Relaxed point defects in La2Ni3CuSb4 (P-4m2)

Each is one defect in a periodic cell, named by the atoms that it adds and removes. Nearby atoms may have rearranged, and its site needn't be the most stable one. Unless it was free, the lattice is the bulk crystal's, which may come from another functional.

One Ni vacancy (Cu5La10Ni14Sb20), relaxed in r2SCAN:
49
Lattice="9.0462 4.5231 0 4.5231 -9.0462 0 -9.0462 4.5231 -10.0365" pbc="T T T"
Cu -2.165 -2.286 -10.031
Cu -6.675 2.309 -10.025
Cu -2.12 2.254 -10.035
Sb 2.13 0.01 -8.782
Sb -2.29 -4.509 -8.689
Sb -2.393 -0.004 -8.738
Sb -2.349 4.513 -8.735
Sb 2.151 4.547 -8.731
La -0.031 -2.248 -7.604
La -0.043 2.249 -7.612
La -4.55 2.261 -7.597
La 4.484 2.256 -7.625
La -0.031 6.804 -7.637
Ni 2.25 -4.522 -6.205
Ni -2.259 -0.008 -6.206
Ni 2.259 0.004 -6.23
Ni 6.791 0.003 -6.165
Ni 2.266 4.526 -6.2
Sb 0.012 -4.526 -5.006
Sb 2.256 -2.252 -5.029
Sb 6.779 -2.261 -5.014
Sb 0.002 0.003 -5.015
Sb 4.514 0 -5.012
Sb -2.258 2.255 -5.014
Sb 2.257 2.259 -5.028
Sb 6.784 2.265 -5.001
Sb -0.002 4.54 -5.042
Sb 4.534 4.511 -5.015
Ni 0.007 -2.261 -3.83
Ni 4.515 -2.265 -3.832
Ni 9.052 -2.267 -3.84
Ni 0.005 2.281 -3.85
Ni 4.516 2.259 -3.831
La 2.31 -4.524 -2.433
La 6.819 -4.515 -2.428
La 2.295 0.002 -2.411
La 6.828 -0.012 -2.421
La 6.844 4.51 -2.366
Sb 4.615 -6.738 -1.311
Sb 9.147 -2.294 -1.313
Sb 4.62 -2.247 -1.294
Sb 9.143 2.19 -1.292
Sb 4.606 2.258 -1.3
Ni 4.348 -4.493 -0.012
Ni 8.839 -4.535 -0.021
Cu 11.437 -2.228 0.001
Ni 8.901 -0.071 -0.008
Ni 4.405 0.007 -0.007
Cu 6.902 2.252 0.001
